Relaxed surfaces of Ba2Ag5Ga3 (P-4m2)

Miller indices refer to the conventional cell with roughly a = 4.6 Å, c = 11.5 Å. A slab's termination, or an adsorbate's site, needn't be the most stable one. Unless it was free, the lattice is the bulk crystal's, which may come from another functional.

A (112) slab (15 Ag, 6 Ba and 9 Ga atoms), relaxed in RPBE with the first 10 atoms held:
30
Lattice="6.6718 0 0 0 13.3193 0 0 0 23.0515" pbc="T T F"
Ga 5.004 3.7 10.787
Ag 5.004 10.576 10.912
Ga 0 1.647 11.526
Ag 3.336 1.647 11.526
Ba 1.668 4.93 11.499
Ag 0 8.306 11.526
Ag 3.336 8.306 11.526
Ba 1.668 11.683 11.553
Ag 5.004 6.037 12.139
Ga 5.004 12.912 12.264
Ga 1.765 5.046 8.056
Ag 1.7 12.349 8.198
Ga 3.642 3.303 8.5
Ag 6.478 3.366 8.571
Ba 5.015 6.644 8.596
Ba 5.054 0.058 8.722
Ag 0.176 9.963 8.816
Ag 3.171 9.961 8.84
Ag 1.683 7.534 9.158
Ga 1.769 1.531 9.273
Ga 1.769 1.762 13.779
Ag 1.683 9.079 13.893
Ag 0.176 6.65 14.235
Ag 3.171 6.652 14.211
Ba 5.054 3.235 14.329
Ba 5.015 9.969 14.455
Ag 6.478 13.246 14.48
Ga 3.642 13.31 14.552
Ag 1.7 4.264 14.853
Ga 1.765 11.567 14.995

A (112) slab with H added as an adsorbate (15 Ag, 6 Ba, 9 Ga and 1 H atoms), relaxed in RPBE with the first 18 atoms held:
31
Lattice="6.6718 0 0 0 13.3193 0 0 0 23.0515" pbc="T T F"
Ga 1.765 5.046 6.806
Ag 1.7 12.349 6.948
Ga 3.642 3.303 7.25
Ag 6.478 3.366 7.321
Ba 5.015 6.644 7.346
Ba 5.054 0.058 7.472
Ag 0.176 9.963 7.566
Ag 3.171 9.961 7.59
Ag 1.683 7.534 7.908
Ga 1.769 1.531 8.023
Ga 5.004 3.7 9.537
Ag 5.004 10.576 9.662
Ba 1.668 4.93 10.249
Ga 0 1.647 10.276
Ag 3.336 1.647 10.276
Ag 0 8.306 10.276
Ag 3.336 8.306 10.276
Ba 1.668 11.683 10.303
Ga 5.045 12.929 10.838
Ag 5.025 6.033 10.872
Ga 1.729 1.962 12.494
Ag 1.657 9.077 12.587
Ga 3.508 0.015 12.918
Ag 0.126 6.7 12.987
Ag 3.216 6.706 12.95
Ag 6.59 13.257 13.05
Ba 5.054 3.246 13.084
Ba 4.969 10.077 13.302
Ag 1.699 4.387 13.616
Ga 1.794 11.502 13.781
H 2.516 11.168 15.213

A (112) slab with H added as an adsorbate (15 Ag, 6 Ba, 9 Ga and 1 H atoms), relaxed in RPBE with the first 18 atoms held:
31
Lattice="6.6718 0 0 0 13.3193 0 0 0 23.0515" pbc="T T F"
Ga 1.765 5.046 6.806
Ag 1.7 12.349 6.948
Ga 3.642 3.303 7.25
Ag 6.478 3.366 7.321
Ba 5.015 6.644 7.346
Ba 5.054 0.058 7.472
Ag 0.176 9.963 7.566
Ag 3.171 9.961 7.59
Ag 1.683 7.534 7.908
Ga 1.769 1.531 8.023
Ga 5.004 3.7 9.537
Ag 5.004 10.576 9.662
Ba 1.668 4.93 10.249
Ga 0 1.647 10.276
Ag 3.336 1.647 10.276
Ag 0 8.306 10.276
Ag 3.336 8.306 10.276
Ba 1.668 11.683 10.303
Ag 5.022 6.023 10.824
Ga 5.012 12.907 11.01
Ga 1.649 2.059 12.339
Ag 1.683 8.811 12.622
Ag 0.177 13.183 12.959
Ba 4.975 3.066 13.133
Ag 3.45 6.593 13.104
Ag 6.554 6.614 13.123
Ga 3.247 13.213 13.084
Ba 5.02 9.941 13.178
Ag 1.64 4.421 13.599
Ga 1.677 11.183 13.844
H 3.943 0.82 14.265

A (112) slab with OH added as an adsorbate (15 Ag, 6 Ba, 9 Ga, 1 H and 1 O atoms), relaxed in RPBE with the first 18 atoms held:
32
Lattice="6.6718 0 0 0 13.3193 0 0 0 23.0515" pbc="T T F"
Ga 1.765 5.046 6.806
Ag 1.7 12.349 6.948
Ga 3.642 3.303 7.25
Ag 6.478 3.366 7.321
Ba 5.015 6.644 7.346
Ba 5.054 0.058 7.472
Ag 0.176 9.963 7.566
Ag 3.171 9.961 7.59
Ag 1.683 7.534 7.908
Ga 1.769 1.531 8.023
Ga 5.004 3.7 9.537
Ag 5.004 10.576 9.662
Ba 1.668 4.93 10.249
Ga 0 1.647 10.276
Ag 3.336 1.647 10.276
Ag 0 8.306 10.276
Ag 3.336 8.306 10.276
Ba 1.668 11.683 10.303
Ag 5.025 6.035 10.846
Ga 5.05 12.914 10.84
Ga 1.714 2.006 12.493
Ag 1.641 9.062 12.557
Ga 3.502 0.102 12.879
Ag 3.238 6.711 12.94
Ag 0.084 6.709 12.993
Ba 5.05 3.292 13.085
Ag 6.546 13.317 13.112
Ba 4.917 10.086 13.476
Ag 1.692 4.424 13.626
Ga 1.784 11.492 13.742
O 3.028 10.892 15.201
H 3.176 11.615 15.834

A (112) slab (15 Ag, 6 Ba and 9 Ga atoms), relaxed in RPBE with the first 18 atoms held:
30
Lattice="6.6718 0 0 0 13.3193 0 0 0 23.0515" pbc="T T F"
Ga 1.765 5.046 6.806
Ag 1.7 12.349 6.948
Ga 3.642 3.303 7.25
Ag 6.478 3.366 7.321
Ba 5.015 6.644 7.346
Ba 5.054 0.058 7.472
Ag 0.176 9.963 7.566
Ag 3.171 9.961 7.59
Ag 1.683 7.534 7.908
Ga 1.769 1.531 8.023
Ga 5.004 3.7 9.537
Ag 5.004 10.576 9.662
Ba 1.668 4.93 10.249
Ga 0 1.647 10.276
Ag 3.336 1.647 10.276
Ag 0 8.306 10.276
Ag 3.336 8.306 10.276
Ba 1.668 11.683 10.303
Ag 5.026 6.04 10.885
Ga 4.99 12.914 10.884
Ga 1.776 1.829 12.532
Ag 1.682 9.073 12.643
Ag 0.161 6.662 12.997
Ag 3.205 6.668 12.972
Ba 5.06 3.259 13.085
Ag 6.49 13.287 13.106
Ba 5.016 9.997 13.191
Ga 3.626 13.311 13.188
Ag 1.708 4.31 13.61
Ga 1.74 11.581 13.743

A (112) slab (20 Ag, 8 Ba and 12 Ga atoms), relaxed in r2SCAN with the first 20 atoms held:
40
Lattice="6.4579 0 0 0 13.0521 0 0 0 25.6426" pbc="T T F"
Ga 4.843 3.745 10.706
Ag 4.843 10.466 10.817
Ga 0 1.733 11.418
Ag 3.229 1.733 11.418
Ba 1.614 4.965 11.4
Ag 0 8.259 11.418
Ag 3.229 8.259 11.418
Ba 1.614 11.553 11.436
Ag 4.843 6.053 12.02
Ga 4.843 12.773 12.131
Ga 1.614 2.148 13.512
Ag 1.614 8.868 13.623
Ag 0 0.136 14.224
Ga 3.229 0.136 14.224
Ba 4.843 3.367 14.207
Ag 0 6.662 14.224
Ag 3.229 6.662 14.224
Ba 4.843 9.956 14.242
Ag 1.614 4.455 14.826
Ga 1.614 11.176 14.937
Ga 1.642 5.075 8.023
Ag 1.614 12.151 8.188
Ba 4.84 6.609 8.445
Ag 6.236 3.391 8.546
Ba 4.855 0.145 8.604
Ga 3.422 3.356 8.586
Ag 0.151 9.838 8.799
Ag 3.069 9.839 8.809
Ag 1.617 7.492 9.139
Ga 1.646 1.54 9.253
Ga 4.875 0.329 16.389
Ag 4.846 7.429 16.504
Ag 3.38 5.083 16.843
Ag 6.298 5.082 16.833
Ba 1.626 1.723 17.039
Ag 3.008 11.53 17.096
Ga 0.193 11.565 17.056
Ba 1.611 8.312 17.197
Ag 4.843 2.77 17.454
Ga 4.871 9.846 17.62

A (112) slab (20 Ag, 8 Ba and 12 Ga atoms), relaxed in r2SCAN with the first 20 atoms held:
40
Lattice="6.4579 0 0 0 13.0521 0 0 0 25.6426" pbc="T T F"
Ga 1.642 5.075 6.773
Ag 1.614 12.151 6.938
Ba 4.84 6.609 7.195
Ga 3.422 3.356 7.336
Ag 6.236 3.391 7.296
Ba 4.855 0.145 7.354
Ag 0.151 9.838 7.549
Ag 3.069 9.839 7.559
Ag 1.617 7.492 7.889
Ga 1.646 1.54 8.003
Ga 4.843 3.745 9.456
Ag 4.843 10.466 9.567
Ga 0 1.733 10.168
Ag 3.229 1.733 10.168
Ba 1.614 4.965 10.15
Ag 0 8.259 10.168
Ag 3.229 8.259 10.168
Ba 1.614 11.553 10.186
Ag 4.843 6.053 10.77
Ga 4.843 12.773 10.881
Ga 1.616 2.066 12.278
Ag 1.617 8.671 12.413
Ba 4.849 3.228 12.929
Ba 4.823 9.863 12.888
Ga 3.23 0.045 12.999
Ag 6.422 0.051 12.996
Ag 3.337 6.58 13.111
Ag 6.352 6.581 13.116
Ga 1.593 11.067 13.508
Ag 1.622 4.381 13.595
Ga 4.872 0.288 15.18
Ag 4.843 7.444 15.396
Ag 3.397 5.047 15.603
Ag 6.285 5.048 15.592
Ga 0.236 11.543 15.657
Ag 2.958 11.532 15.695
Ba 1.625 1.71 15.809
Ba 1.608 8.316 15.969
Ag 4.844 2.732 16.211
Ga 4.861 9.931 16.297

A (112) slab with CO2H added as an adsorbate (20 Ag, 8 Ba, 1 C, 12 Ga, 1 H and 2 O atoms), relaxed in r2SCAN with the first 20 atoms held:
44
Lattice="6.4579 0 0 0 13.0521 0 0 0 25.6426" pbc="T T F"
Ga 1.642 5.075 6.773
Ag 1.614 12.151 6.938
Ba 4.84 6.609 7.195
Ga 3.422 3.356 7.336
Ag 6.236 3.391 7.296
Ba 4.855 0.145 7.354
Ag 0.151 9.838 7.549
Ag 3.069 9.839 7.559
Ag 1.617 7.492 7.889
Ga 1.646 1.54 8.003
Ga 4.843 3.745 9.456
Ag 4.843 10.466 9.567
Ga 0 1.733 10.168
Ag 3.229 1.733 10.168
Ba 1.614 4.965 10.15
Ag 0 8.259 10.168
Ag 3.229 8.259 10.168
Ba 1.614 11.553 10.186
Ag 4.843 6.053 10.77
Ga 4.843 12.773 10.881
Ga 1.595 2.034 12.294
Ag 1.615 8.765 12.414
Ba 4.84 3.28 12.924
Ba 4.822 9.877 12.949
Ga 3.305 0.088 13.011
Ag 6.297 0.06 13.062
Ag 3.255 6.604 13.057
Ag 6.41 6.623 13.069
Ga 1.658 11.176 13.47
Ag 1.6 4.369 13.579
Ga 4.802 0.364 15.334
Ag 4.823 7.509 15.295
Ag 3.382 5.122 15.54
Ag 6.261 5.121 15.535
Ga 0.199 11.61 15.477
Ba 1.606 1.76 15.841
Ag 2.926 11.573 15.756
Ag 4.825 2.837 16.238
Ba 1.573 8.369 16.267
Ga 4.871 9.963 16.313
C 5.769 9.836 18.153
O 0.224 9.039 18.398
H 4.714 11.232 18.827
O 5.431 10.671 19.156

A (112) slab with CO2H added as an adsorbate (20 Ag, 8 Ba, 1 C, 12 Ga, 1 H and 2 O atoms), relaxed in r2SCAN with the first 20 atoms held:
44
Lattice="6.4579 0 0 0 13.0521 0 0 0 25.6426" pbc="T T F"
Ga 1.642 5.075 6.773
Ag 1.614 12.151 6.938
Ba 4.84 6.609 7.195
Ga 3.422 3.356 7.336
Ag 6.236 3.391 7.296
Ba 4.855 0.145 7.354
Ag 0.151 9.838 7.549
Ag 3.069 9.839 7.559
Ag 1.617 7.492 7.889
Ga 1.646 1.54 8.003
Ga 4.843 3.745 9.456
Ag 4.843 10.466 9.567
Ga 0 1.733 10.168
Ag 3.229 1.733 10.168
Ba 1.614 4.965 10.15
Ag 0 8.259 10.168
Ag 3.229 8.259 10.168
Ba 1.614 11.553 10.186
Ag 4.843 6.053 10.77
Ga 4.843 12.773 10.881
Ga 1.598 2.02 12.3
Ag 1.615 8.804 12.41
Ba 4.853 3.303 12.915
Ba 4.822 9.89 12.912
Ga 3.301 0.092 13.021
Ag 0.031 6.61 13.02
Ag 3.213 6.619 13.035
Ag 6.3 0.069 13.07
Ga 1.592 11.179 13.509
Ag 1.626 4.346 13.57
Ag 4.878 7.483 15.18
Ga 4.891 0.421 15.314
Ag 3.386 5.154 15.535
Ag 6.341 5.155 15.543
Ag 3.044 11.58 15.629
Ga 0.27 11.618 15.692
Ba 1.65 1.764 15.836
Ag 4.868 2.892 16.222
Ga 4.932 9.924 16.206
Ba 1.687 8.417 16.516
C 4.685 8.979 18.002
O 3.619 8.581 18.477
O 5.845 8.548 18.619
H 5.578 7.963 19.351

A (112) slab with CO2H added as an adsorbate (20 Ag, 8 Ba, 1 C, 12 Ga, 1 H and 2 O atoms), relaxed in r2SCAN with the first 20 atoms held:
44
Lattice="6.4579 0 0 0 13.0521 0 0 0 25.6426" pbc="T T F"
Ga 1.642 5.075 6.773
Ag 1.614 12.151 6.938
Ba 4.84 6.609 7.195
Ga 3.422 3.356 7.336
Ag 6.236 3.391 7.296
Ba 4.855 0.145 7.354
Ag 0.151 9.838 7.549
Ag 3.069 9.839 7.559
Ag 1.617 7.492 7.889
Ga 1.646 1.54 8.003
Ga 4.843 3.745 9.456
Ag 4.843 10.466 9.567
Ga 0 1.733 10.168
Ag 3.229 1.733 10.168
Ba 1.614 4.965 10.15
Ag 0 8.259 10.168
Ag 3.229 8.259 10.168
Ba 1.614 11.553 10.186
Ag 4.843 6.053 10.77
Ga 4.843 12.773 10.881
Ga 1.598 2.063 12.287
Ag 1.616 8.774 12.408
Ba 4.849 3.294 12.917
Ga 3.272 0.103 12.995
Ag 3.271 6.63 13.05
Ag 6.42 6.629 13.043
Ba 4.824 9.907 12.957
Ag 6.338 0.078 13.052
Ga 1.601 11.158 13.5
Ag 1.619 4.394 13.564
Ga 4.892 0.422 15.278
Ag 4.854 7.505 15.269
Ag 3.4 5.136 15.532
Ag 6.303 5.146 15.533
Ag 3.029 11.631 15.635
Ga 0.275 11.659 15.655
Ba 1.647 1.805 15.828
Ag 4.864 2.871 16.228
Ba 1.654 8.373 16.229
Ga 4.902 9.959 16.261
O 5.05 9.683 18.234
O 3.048 8.674 18.375
C 4.111 9.096 18.859
H 4.29 8.963 19.938

A (112) slab with CO2H added as an adsorbate (20 Ag, 8 Ba, 1 C, 12 Ga, 1 H and 2 O atoms), relaxed in r2SCAN with the first 20 atoms held:
44
Lattice="6.4579 0 0 0 13.0521 0 0 0 25.6426" pbc="T T F"
Ga 1.642 5.075 6.773
Ag 1.614 12.151 6.938
Ba 4.84 6.609 7.195
Ga 3.422 3.356 7.336
Ag 6.236 3.391 7.296
Ba 4.855 0.145 7.354
Ag 0.151 9.838 7.549
Ag 3.069 9.839 7.559
Ag 1.617 7.492 7.889
Ga 1.646 1.54 8.003
Ga 4.843 3.745 9.456
Ag 4.843 10.466 9.567
Ga 0 1.733 10.168
Ag 3.229 1.733 10.168
Ba 1.614 4.965 10.15
Ag 0 8.259 10.168
Ag 3.229 8.259 10.168
Ba 1.614 11.553 10.186
Ag 4.843 6.053 10.77
Ga 4.843 12.773 10.881
Ga 1.62 2.025 12.291
Ag 1.617 8.731 12.417
Ba 4.853 3.233 12.891
Ba 4.822 9.884 12.893
Ga 3.245 0.057 13.018
Ag 6.388 0.052 13.018
Ag 3.288 6.603 13.08
Ag 6.4 6.607 13.071
Ag 1.62 4.356 13.534
Ga 1.59 11.102 13.528
Ga 4.868 0.275 15.228
Ag 4.853 7.511 15.308
Ag 6.217 5.073 15.448
Ag 3.434 5.083 15.484
Ag 2.947 11.537 15.729
Ga 0.262 11.562 15.712
Ba 1.625 1.852 16.03
Ag 4.848 2.748 16.143
Ba 1.625 8.178 16.234
Ga 4.874 9.959 16.289
O 1.69 6.012 17.631
O 1.669 3.776 17.767
C 1.623 4.923 18.262
H 1.512 4.995 19.359
